Relaxed crystal structures

BaSn2Bi2 (R-3m), relaxed in r2SCAN:
{"group": "R-3m", "cell": {"a": 4.674, "c": 29.018}, "sites": [["Ba", "3a", 0, 0, 0], ["Sn", "6c", 0, 0, 0.203], ["Bi", "6c", 0, 0, 0.4132]]}

CaSnBi2 (I-42d), relaxed in r2SCAN:
{"group": "I-42d", "cell": {"a": 7.615, "c": 11.282}, "sites": [["Ca", "4a", 0, 0, 0], ["Sn", "4b", 0, 0, 0.5], ["Bi", "8d", 0.2829, 0.25, 0.125]]}

MgSnBi2 (I-42d), relaxed in r2SCAN:
{"group": "I-42d", "cell": {"a": 6.736, "c": 13.325}, "sites": [["Mg", "4a", 0, 0, 0], ["Sn", "4b", 0, 0, 0.5], ["Bi", "8d", 0.2456, 0.25, 0.125]]}

SnGe (R-3m), relaxed in r2SCAN:
{"group": "R-3m", "cell": {"a": 4.336, "c": 21.277}, "sites": [["Sn", "6c", 0, 0, 0.0669], ["Ge", "6c", 0, 0, 0.4421]]}
